Relaxed structures: amorphous Ti61La39 oxide

A learned potential made each cell by melting and quenching, and DFT then relaxed it at 0 K.

A cell of the glass, with its volume free (La14O65Ti22), relaxed in r2SCAN+rVV10:
101
Lattice="10.961 0 0 0 10.961 0 0 0 10.961" pbc="T T T"
O 3.482 3.907 0.149
O 8.293 2.364 0.16
La 0.991 4.202 0.222
O 1.304 8.362 0.481
O 10.466 6.279 0.609
La 4.236 6.379 0.637
La 8.222 7.484 0.724
La 3.467 10.445 0.679
Ti 6.499 1.501 0.983
O 6.096 3.405 1.034
O 4.644 1.455 1.25
Ti 7.925 4.082 1.259
O 1.439 0.335 1.378
Ti 9.702 1.823 1.417
Ti 4.052 3.227 1.658
O 9.884 3.705 1.653
O 9.512 10.881 1.659
O 1.857 5.737 1.755
O 4.701 8.666 1.825
Ti 0.412 6.928 1.955
O 6.521 10.905 2.2
O 9.985 8.312 2.334
O 2.355 2.758 2.431
O 7.92 2.102 2.466
O 4.324 4.768 2.667
O 7.844 4.986 2.877
O 7.268 8.274 2.864
Ti 1.597 1.177 3.009
Ti 5.833 9.302 3.025
O 10.786 1.769 3.145
O 1.907 7.762 3.295
Ti 9.876 9.885 3.253
O 3.161 10.76 3.25
O 10.715 5.862 3.488
O 0.599 10.229 3.806
Ti 7.111 1.138 3.864
O 5.428 1.85 3.944
La 9.727 3.688 4.027
Ti 2.363 9.266 4.038
La 2.123 5.425 4.17
O 8.797 0.169 4.427
La 8.431 6.759 4.5
O 4.424 8.752 4.547
La 5.609 4.102 4.637
O 6.064 6.33 4.582
O 6.367 10.52 4.748
O 9.348 8.836 4.883
O 1.881 1.377 5.055
O 7.686 2.491 5.086
O 3.361 3.577 5.188
La 4.238 0.402 5.482
O 0.649 3.782 5.587
Ti 5.146 7.404 5.645
Ti 7.896 9.722 5.621
O 6.926 8.243 5.831
O 2.185 9.547 5.837
O 3.797 6.122 5.996
O 0.887 6.838 6.015
La 10.776 0.59 6.105
O 8.707 4.677 6.099
Ti 2.204 2.873 6.313
Ti 7.821 3.122 6.868
Ti 1.314 8.273 6.931
O 6.155 3.96 6.958
O 3.676 1.855 7.238
O 10.866 9.522 7.196
O 9.507 2.342 7.398
La 10.733 5.162 7.411
O 8.389 9.962 7.356
O 6.719 1.261 7.533
O 2.254 4.447 7.627
O 8.877 6.959 7.605
O 5.314 7.353 7.614
O 1.236 1.438 7.695
O 4.063 10.243 7.712
Ti 3.386 5.838 7.942
O 2.821 7.76 7.92
Ti 9.563 8.493 8.18
Ti 2.645 0.474 8.418
O 0.343 7.593 8.624
Ti 4.754 8.805 8.624
Ti 7.345 0.097 8.747
La 6.961 5.846 8.73
O 7.77 3.489 8.83
O 4.686 5.102 8.94
La 5.073 2.707 8.963
O 6.332 9.511 9.084
O 9.03 0.59 9.333
O 1.805 9.993 9.326
Ti 9.329 2.544 9.356
O 10.481 3.991 9.363
O 3.348 1.215 9.835
O 2.376 6.136 9.842
Ti 1.883 7.899 9.794
O 9.14 8.768 9.902
O 6.346 0.927 10.22
O 3.79 8.455 10.187
O 6.197 6.966 10.608
La 10.838 10.395 10.658
O 10.729 1.858 10.861
O 8.059 5.255 10.939

A cell of the glass, with its volume free (La14O65Ti22), relaxed in r2SCAN+rVV10:
101
Lattice="10.9655 0 0 0 10.9655 0 0 0 10.9655" pbc="T T T"
Ti 1.163 1.665 0.191
O 5.313 5.125 0.226
O 9.482 9.994 0.203
Ti 2.637 9.919 0.29
O 5.527 0.668 0.401
O 3.058 7.662 0.46
O 6.964 3.104 0.678
Ti 7.239 4.844 0.663
La 8.428 1.221 0.831
O 9.28 4.683 0.8
O 0.255 6.621 0.77
O 8.722 7.42 0.759
O 2.527 2.822 0.918
O 10.68 2.236 1.111
O 1.388 0.139 1.313
La 6.708 8.016 2.044
La 10.51 8.462 2.046
O 3.628 9.838 1.972
O 7.341 10.472 2.209
O 7.081 5.582 2.3
O 4.805 2.997 2.399
Ti 10.197 4.251 2.376
Ti 2.978 3.289 2.648
O 0.954 3.78 2.914
La 5.238 0.63 2.989
O 9.119 2.933 3.09
O 10.228 5.857 3.238
O 4.594 7.347 3.182
Ti 3.188 8.475 3.225
La 0.455 1.35 3.315
O 1.547 7.767 3.281
O 8.596 8.306 3.445
O 2.922 1.655 3.524
O 3.253 4.85 3.542
O 9.982 10.484 3.494
Ti 8.224 10.09 3.897
La 5.531 4.868 3.987
O 6.113 9.602 4.292
O 7.378 1.099 4.351
La 1.381 5.602 4.656
O 6.573 6.904 4.703
Ti 8.46 2.48 4.884
O 3.531 8.961 4.958
O 1.665 0.044 5.124
La 8.765 6.325 5.062
Ti 5.324 8.157 5.119
O 10.15 1.769 5.249
O 7.58 4.047 5.244
O 10.229 4.326 5.379
Ti 2.794 1.377 5.462
O 1.742 2.945 5.483
O 4.662 1.191 5.641
O 8.435 9.776 5.718
O 4.887 3.843 6.118
O 3.953 6.507 6.061
La 10.733 10.044 6.146
O 0.155 7.493 6.179
Ti 0.099 3.139 6.415
La 6.608 10.963 6.661
O 8.155 1.785 6.917
O 5.583 8.723 6.862
O 0.973 4.987 7.202
O 0.297 1.244 7.294
Ti 4.697 5.437 7.312
O 6.44 5.875 7.263
O 2.898 1.537 7.417
Ti 4.502 2.644 7.439
O 9.117 6.188 7.425
La 3.205 8.527 7.531
Ti 10.874 6.575 7.778
O 10.059 3.225 8.011
La 7.849 4.065 7.951
O 3.364 4.108 8.113
O 1.39 9.99 8.056
O 9.47 10.405 8.217
Ti 9.494 1.395 8.328
Ti 1.603 0.77 8.517
O 5.147 1.027 8.49
O 5.669 3.493 8.602
O 1.605 7.292 8.626
La 7.125 7.658 8.713
O 4.488 6.739 8.764
Ti 1.694 4.46 8.966
O 6.766 9.949 9.074
O 9.955 7.824 9.299
O 1.47 2.769 9.466
O 0.128 5.49 9.541
O 8.38 1.851 9.612
Ti 10.394 9.692 9.723
O 0.063 0.695 9.794
O 3.924 9.501 9.756
Ti 5.329 10.717 9.778
O 7.885 5.608 9.919
O 2.675 0.594 10.212
O 2.644 5.422 10.326
Ti 1.529 6.973 10.477
Ti 4.438 6.643 10.599
Ti 9.603 6.257 10.686
O 1.069 9.012 10.747
La 4.689 2.864 10.767
O 5.894 7.7 10.832

A cell of the glass, with its volume free (La14O65Ti22), relaxed in r2SCAN+rVV10:
101
Lattice="10.9676 0 0 0 10.9676 0 0 0 10.9676" pbc="T T T"
O 4.488 8.457 0.14
O 10.034 5.265 0.445
O 7.55 5.01 0.503
O 1.953 8.047 0.502
O 9.61 10.305 0.508
O 7.576 7.771 0.647
O 4.51 4.109 0.798
Ti 8.819 6.653 1.243
O 4.827 1.191 1.497
La 5.949 10.064 1.478
La 0.394 3.154 1.624
O 7.791 0.952 1.694
O 3.166 10.066 1.662
O 1.386 1.017 1.788
La 6.377 2.963 1.752
Ti 3.306 8.181 1.822
O 1.661 5.343 1.939
O 4.164 6.485 1.995
O 10.414 7.399 1.968
La 0.473 9.845 2.017
Ti 3.43 4.646 2.194
Ti 3.166 1.011 2.292
O 2.896 2.956 2.787
O 8.133 6.348 2.929
O 10.042 1.583 3.017
O 1.856 7.979 3.051
Ti 0.729 6.496 3.158
O 4.858 8.489 3.156
Ti 8.613 0.465 3.364
O 7.871 3.751 3.501
O 10.525 4.477 3.468
O 9.592 9.937 3.596
O 7.018 10.21 3.633
O 4.504 4.831 3.736
O 3.431 0.561 4.011
O 6.052 2.071 4.016
Ti 8.982 5.15 4.046
Ti 4.786 6.767 4.036
O 10.118 6.8 4.512
La 8.171 8.327 4.615
O 1.493 6.025 4.793
O 6.365 6.699 4.893
O 8.461 1.385 5.13
La 10.873 2.436 5.067
La 4.045 2.77 5.108
Ti 7.272 2.829 5.064
La 4.955 10.029 5.076
O 3.876 7.467 5.441
O 0.274 0.218 5.609
O 1.887 3.159 5.746
O 8.493 4.472 5.807
Ti 0.333 6.832 6.044
O 1.118 8.492 6.1
O 7.016 9.489 6.432
O 4.753 0.88 6.528
O 6.179 3.284 6.468
O 3.813 4.784 6.564
O 0.013 4.895 6.567
Ti 1.276 10.268 6.742
Ti 2.068 4.618 6.865
O 9.532 7.318 6.918
O 3.265 9.721 6.86
La 8.879 0.109 7.149
La 5.967 5.6 7.128
Ti 3.101 7.848 7.189
O 10.076 2.537 7.437
Ti 9.477 4.252 7.425
O 1.737 6.452 7.462
O 2.076 0.925 7.67
Ti 3.835 0.695 8.031
O 4.663 7.48 8.028
O 0.03 10.159 8.017
O 6.963 1.104 8.142
O 2.021 3.838 8.515
O 7.888 3.934 8.524
Ti 9.002 7.389 8.633
O 8.642 9.219 8.744
La 6.227 9.273 8.654
Ti 6.389 2.67 8.757
O 7.234 6.937 8.791
O 9.779 5.39 8.95
O 2.262 8.395 8.91
O 4.409 2.203 8.978
O 5.372 4.449 9.168
La 0.702 1.825 9.305
O 9.529 0.613 9.393
O 4.11 10.423 9.389
Ti 10.295 9.782 9.849
Ti 3.5 3.862 9.855
O 10.327 7.89 9.942
O 3.263 5.632 10.099
La 1.071 6.272 10.119
Ti 8.8 4.239 10.348
Ti 2.772 9.36 10.278
O 1.116 10.378 10.405
O 7.206 2.463 10.475
O 7.021 10.638 10.46
Ti 8.308 0.827 10.808
O 9.795 2.743 10.803
La 5.541 6.295 10.773
O 2.089 3.095 10.857

A cell of the glass, with its volume free (La14O65Ti22), relaxed in r2SCAN+rVV10:
101
Lattice="11.053 0 0 0 11.053 0 0 0 11.053" pbc="T T T"
O 5.73 3.222 0.006
Ti 5.615 1.361 0.141
O 1.65 2.346 0.077
Ti 6.195 5.159 0.207
O 3.668 8.379 0.185
Ti 3.671 10.272 0.277
O 6.756 7.02 0.361
La 9.023 0.37 0.562
O 8.132 4.562 0.575
O 10.821 5.349 0.801
Ti 1.803 8.017 0.908
O 7.709 9.387 0.92
O 3.954 0.906 1.179
Ti 9.523 3.782 1.533
O 6.734 0.789 1.639
O 2.113 9.797 1.596
O 0.091 0.467 1.656
Ti 1.243 1.845 1.79
O 2.547 6.653 1.809
O 5.736 5.166 1.954
La 9.05 7.202 2.032
La 4.827 7.317 2.042
O 0.264 8.059 1.965
O 8.734 2.29 2.381
O 0.29 3.194 2.432
O 4.852 9.796 2.378
Ti 6.706 9.825 2.445
O 9.474 9.774 2.583
Ti 0.247 9.898 2.611
O 9.475 5.033 2.965
O 3.458 4.096 3.071
La 1.345 5.172 3.136
O 6.945 8.144 3.074
Ti 3.814 0.312 3.165
O 2.271 1.408 3.244
Ti 7.203 1.68 3.389
O 6.649 3.383 3.539
Ti 5.059 4.466 3.654
O 5.167 1.214 3.875
O 7.214 10.71 3.956
O 5.026 6.262 4.215
O 9.869 7.553 4.289
O 0.274 10.399 4.302
O 3.273 10.511 4.691
La 8.57 4.189 4.932
O 8.09 1.677 5.073
O 1.506 8.158 5.063
La 9.089 9.704 5.065
O 1.024 5.629 5.313
La 1.283 1.059 5.54
O 5.131 3.907 5.546
Ti 10.999 7.109 5.589
Ti 5.819 7.211 5.684
O 10.319 2.738 5.843
O 4.527 8.574 5.774
La 5.598 10.77 5.835
O 2.16 3.296 5.866
O 7.128 5.706 6.049
O 7.193 8.411 6.042
Ti 2.7 8.968 6.066
O 9.832 5.707 6.356
Ti 3.811 3.124 6.476
O 10.158 0.172 6.653
O 3.949 1.332 6.704
Ti 9.126 1.603 6.752
O 10.329 8.252 6.977
O 2.04 10.512 7.104
O 7.483 3.338 7.217
O 5.144 6.443 7.21
La 0.451 4.278 7.279
Ti 6.123 4.662 7.329
O 7.447 0.267 7.385
O 2.46 8.056 7.656
La 8.458 6.913 7.754
O 4.38 3.957 8.006
O 4.896 10.388 8.096
Ti 3.447 0.492 8.422
O 10.009 2.334 8.368
O 1.763 2.005 8.477
La 0.553 9.426 8.621
Ti 6.841 10.634 8.949
O 6.805 5.226 8.974
O 9.863 5.247 8.987
La 4.345 7.724 8.998
O 6.636 8.504 8.96
La 8.218 3.386 9.506
O 1.389 4.985 9.451
O 4.295 1.544 9.622
O 8.452 10.028 9.621
Ti 0.335 1.886 9.713
O 2.681 10.395 9.781
O 10.965 0.215 9.965
O 7.138 1.176 10.016
La 3.331 3.717 10.129
Ti -0.001 5.953 10.197
O 9.286 7.467 10.295
O 1.008 7.651 10.311
Ti 7.728 8.355 10.459
O 4.57 5.715 10.588
O 5.403 10.45 10.663
O 10.012 2.619 11.016

A cell of the glass, with its volume free (La14O65Ti22), relaxed in r2SCAN+rVV10:
101
Lattice="10.9781 0 0 0 10.9781 0 0 0 10.9781" pbc="T T T"
O 10.077 2.302 0.198
O 3.607 2.192 0.258
Ti 8.74 6.826 0.417
O 0.338 8.712 0.426
O 1.631 5.977 0.645
O 7.16 6.161 0.88
La 6.734 3.801 1.147
Ti 0.155 1.065 1.17
Ti 1.575 7.683 1.215
O 3.09 8.723 1.226
La 10.898 4.399 1.352
O 4.69 5.028 1.546
La 5.203 7.425 1.498
Ti 6.1 0.262 1.625
O 1.893 0.528 1.666
O 9.871 0.046 1.807
O 4.291 0.194 1.845
O 6.818 9.603 1.817
O 9.762 6.77 1.918
O 7.13 1.657 2.027
Ti 3.208 1.914 1.997
O 2.469 3.628 2.327
O 8.688 4.001 2.464
O 0.104 2.278 2.657
La 9.937 9.009 2.923
O 4.76 2.727 3.025
O 1.202 7.877 3.053
Ti 3.92 4.609 3.195
O 3.372 6.454 3.22
O 7.632 7.751 3.404
La 8.846 1.746 3.487
La 2.943 9.804 3.518
O 0.298 5.154 3.715
O 5.019 8.456 3.71
Ti 6.815 9.298 3.82
O 2.946 1.243 4.003
La 8.839 5.748 3.999
O 5.544 10.938 4.022
Ti 1.68 6.242 4.18
O 8.27 10.438 4.152
O 5.695 5.014 4.285
O 0.423 10.322 4.479
Ti 4.741 1.475 4.55
O 2.716 4.718 4.74
La 1.265 2.899 4.76
O 6.6 2.009 5.062
O 9.804 7.802 5.069
O 8.274 3.781 5.412
Ti 6.271 3.785 5.526
La 5.128 7.137 5.605
O 10.03 1.598 5.685
O 4.444 3.034 5.834
O 1.461 6.942 5.842
O 6.86 8.942 5.785
O 3.155 9.162 5.919
O 7.581 6.53 5.984
Ti 0.023 10.872 6.073
Ti 8.677 8.309 6.285
O 4.311 0.58 6.375
O 1.568 0.966 6.432
O 10.83 4.144 6.466
La 7.043 0.222 6.661
Ti 9.396 3.071 6.732
O 9.382 9.988 6.868
Ti 2.826 10.564 7.128
O 6.289 4.553 7.177
Ti 2.104 7.89 7.25
O 1.033 9.693 7.339
Ti 3.988 2.22 7.485
O 3.692 6.961 7.48
Ti 7.632 6.082 7.72
O 8.195 1.995 7.828
O 9.098 7.32 7.88
O 5.601 2.051 8.238
O 2.706 3.35 8.191
O 8.599 4.511 8.162
O 6.219 7.034 8.327
O 10.628 2.337 8.415
O 6.749 9.807 8.438
O 2.989 0.917 8.588
La 10.973 5.263 8.568
O 1.014 7.341 8.612
O 3.356 9.26 8.563
Ti 6.788 3.389 8.76
Ti 4.652 7.787 9.041
Ti 1.354 2.119 9.132
La 10.46 9.218 9.287
Ti 9.165 1.752 9.646
O 8.826 0.012 9.826
O 5.746 4.279 9.864
Ti 7.066 9.811 10.13
O 0.937 0.632 10.198
O 7.742 2.75 10.23
O 1.17 3.597 10.198
O 4.011 6.741 10.262
La 3.372 4.522 10.54
O 9.679 5.597 10.467
O 5.443 8.813 10.46
O 8.447 8.465 10.555
La 3.413 10.677 10.648
O 6.075 0.317 10.78
